Relaxed structures from a DFT study of the etch step (*Ge)GeCl3 → *GeCl + GeCl2(g) (GeCl2 leaving; once the site has reacted with 2 HCl) on Ge(111), with one Cl on each top Ge atom

They can include metastable forms and reference structures, such as a clean host or a free molecule. Learned potentials proposed many of the starting structures, and made any amorphous part.

A slab (Cl9Ge53H11), relaxed in r2SCAN+rVV10 with the first 27 atoms held:
73
Lattice="11.9997 0 0 -5.9999 10.3921 0 0 0 27.5" pbc="T T F"
H 0 0 6
H 4 0 6
H 8 0 6
H -2 3.464 6
H 2 3.464 6
H 6 3.464 6
H -4 6.928 6
H 0 6.928 6
H 4 6.928 6
Ge 0 0 7.541
Ge 4 0 7.541
Ge 8 0 7.541
Ge -2 3.464 7.541
Ge 2 3.464 7.541
Ge 6 3.464 7.541
Ge -4 6.928 7.541
Ge 0 6.928 7.541
Ge 4 6.928 7.541
Ge 0 2.309 8.358
Ge 4 2.309 8.358
Ge 8 2.309 8.358
Ge -2 5.773 8.358
Ge 2 5.773 8.358
Ge 6 5.773 8.358
Ge -4 9.237 8.358
Ge 0 9.237 8.358
Ge 4 9.237 8.358
Ge 0.009 2.313 10.792
Ge 3.999 2.265 10.767
Ge 8.015 2.32 10.794
Ge -1.986 5.782 10.792
Ge 2.007 5.776 10.786
Ge 5.993 5.756 10.804
Ge -4.051 9.194 10.84
Ge 4.007 9.234 10.807
Ge -0.006 9.259 10.774
Ge 3.996 4.56 11.543
Ge 1.998 1.131 11.604
Ge 6.017 1.17 11.614
Ge 10.015 1.158 11.615
Ge 0.014 4.623 11.61
Ge 8.016 4.631 11.614
Ge -1.986 8.095 11.6
Ge 1.984 8.103 11.563
Ge 5.936 8.022 11.771
Ge 2.047 1.181 14.044
Ge 3.998 4.577 13.951
Ge -1.832 8.136 14.035
Ge 1.998 8.229 13.974
Ge 10.026 1.2 14.062
Ge 6.021 1.274 14.062
Ge 0.046 4.647 14.057
Ge 8.051 4.677 14.062
H 3.873 6.044 14.301
Ge 6.223 8.167 14.321
H 3.322 7.663 14.451
Ge 4.063 0.05 14.829
Ge 7.995 0.098 14.818
Ge -1.959 3.506 14.841
Ge 2.041 3.475 14.812
Ge 6.018 3.581 14.83
Ge 0.14 6.958 14.827
Ge 0.049 0.124 14.899
Ge -3.75 6.962 14.879
Cl 5.088 7.319 16.017
Cl 4.042 0.024 16.983
Cl 8.028 0.001 16.971
Cl 0.093 0.275 17.043
Cl -1.96 3.474 16.994
Cl 2.107 3.536 16.965
Cl 5.992 3.551 16.983
Cl -3.566 6.882 17.021
Cl 0.196 6.962 16.979

A slab (Cl9Ge53H11), relaxed in r2SCAN+rVV10 with the first 27 atoms held:
73
Lattice="11.9997 0 0 -5.9999 10.3921 0 0 0 27.5" pbc="T T F"
H 0 0 6
H 4 0 6
H 8 0 6
H -2 3.464 6
H 2 3.464 6
H 6 3.464 6
H -4 6.928 6
H 0 6.928 6
H 4 6.928 6
Ge 0 0 7.541
Ge 4 0 7.541
Ge 8 0 7.541
Ge -2 3.464 7.541
Ge 2 3.464 7.541
Ge 6 3.464 7.541
Ge -4 6.928 7.541
Ge 0 6.928 7.541
Ge 4 6.928 7.541
Ge 0 2.309 8.358
Ge 4 2.309 8.358
Ge 8 2.309 8.358
Ge -2 5.773 8.358
Ge 2 5.773 8.358
Ge 6 5.773 8.358
Ge -4 9.237 8.358
Ge 0 9.237 8.358
Ge 4 9.237 8.358
Ge 0.015 2.313 10.792
Ge 4.014 2.282 10.772
Ge 8.019 2.315 10.794
Ge -1.988 5.776 10.792
Ge 2.009 5.774 10.786
Ge 6 5.772 10.807
Ge -4.059 9.206 10.841
Ge 3.99 9.235 10.805
Ge -0.028 9.254 10.768
Ge 1.959 8.101 11.547
Ge 2.016 1.148 11.6
Ge 6.025 1.157 11.614
Ge 10.021 1.156 11.615
Ge 0.015 4.621 11.611
Ge 4.01 4.58 11.559
Ge 8.015 4.625 11.614
Ge -2.01 8.088 11.603
Ge 5.922 8.044 11.776
Ge 2.118 1.253 14.035
Ge 4.111 4.546 13.969
Ge -1.927 8.107 14.042
Ge 1.973 8.118 13.954
Ge 6.099 1.135 14.064
Ge 10.068 1.168 14.062
Ge 0.05 4.637 14.058
Ge 8.056 4.624 14.06
H 3.207 7.327 14.33
Ge 6.195 8.214 14.329
H 4.239 5.987 14.419
Ge 4.074 0.024 14.829
Ge 6.078 3.433 14.82
Ge -1.943 3.475 14.841
Ge 2.093 3.549 14.825
Ge 0.054 6.95 14.813
Ge 2.092 10.366 14.829
Ge 0.139 0.181 14.884
Ge -3.841 6.91 14.895
Cl 4.93 7.607 16.036
Cl 4.048 0.01 16.983
Cl 0.17 0.373 17.026
Cl -1.963 3.477 16.994
Cl 6.023 3.489 16.974
Cl 2.135 3.591 16.977
Cl -3.673 6.855 17.038
Cl 0.14 6.969 16.966
Cl 2.074 10.335 16.982

A slab (Cl9Ge53H11), relaxed in r2SCAN+rVV10 with the first 27 atoms held:
73
Lattice="11.9997 0 0 -5.9999 10.3921 0 0 0 27.5" pbc="T T F"
H 0 0 6
H 4 0 6
H 8 0 6
H -2 3.464 6
H 2 3.464 6
H 6 3.464 6
H -4 6.928 6
H 0 6.928 6
H 4 6.928 6
Ge 0 0 7.541
Ge 4 0 7.541
Ge 8 0 7.541
Ge -2 3.464 7.541
Ge 2 3.464 7.541
Ge 6 3.464 7.541
Ge -4 6.928 7.541
Ge 0 6.928 7.541
Ge 4 6.928 7.541
Ge 0 2.309 8.357
Ge 4 2.309 8.357
Ge 8 2.309 8.357
Ge -2 5.773 8.357
Ge 2 5.773 8.357
Ge 6 5.773 8.357
Ge -4 9.237 8.357
Ge 0 9.237 8.357
Ge 4 9.237 8.357
Ge 0.014 2.314 10.792
Ge 4.01 2.276 10.769
Ge 8.018 2.316 10.794
Ge -1.987 5.779 10.792
Ge 2.009 5.774 10.785
Ge 5.998 5.769 10.805
Ge -4.057 9.203 10.841
Ge 3.996 9.235 10.806
Ge -0.019 9.256 10.77
Ge 2.011 1.143 11.602
Ge 6.023 1.161 11.614
Ge 10.02 1.157 11.614
Ge 0.015 4.622 11.61
Ge 4.007 4.572 11.551
Ge 8.015 4.628 11.612
Ge -2.002 8.091 11.601
Ge 1.968 8.101 11.552
Ge 5.926 8.038 11.778
Ge 2.097 1.236 14.039
Ge 4.08 4.556 13.959
Ge -1.902 8.118 14.039
Ge 1.978 8.155 13.961
Ge 6.075 1.178 14.064
Ge 10.055 1.179 14.061
Ge 0.048 4.644 14.057
Ge 8.055 4.64 14.059
Ge 6.203 8.202 14.335
H 4.14 6.013 14.37
H 3.239 7.428 14.378
Ge 4.069 0.034 14.83
Ge 8.062 0.015 14.827
Ge -1.946 3.486 14.841
Ge 2.079 3.534 14.821
Ge 6.061 3.478 14.822
Ge 0.077 6.956 14.816
Ge 0.113 0.169 14.89
Ge -3.813 6.925 14.89
Cl 4.982 7.524 16.047
Cl 4.047 0.015 16.983
Cl 0.148 0.354 17.033
Cl -1.961 3.476 16.994
Cl 6.014 3.512 16.976
Cl 2.13 3.58 16.973
Cl -3.635 6.86 17.033
Cl 0.157 6.969 16.969
Cl 2.063 10.355 16.98
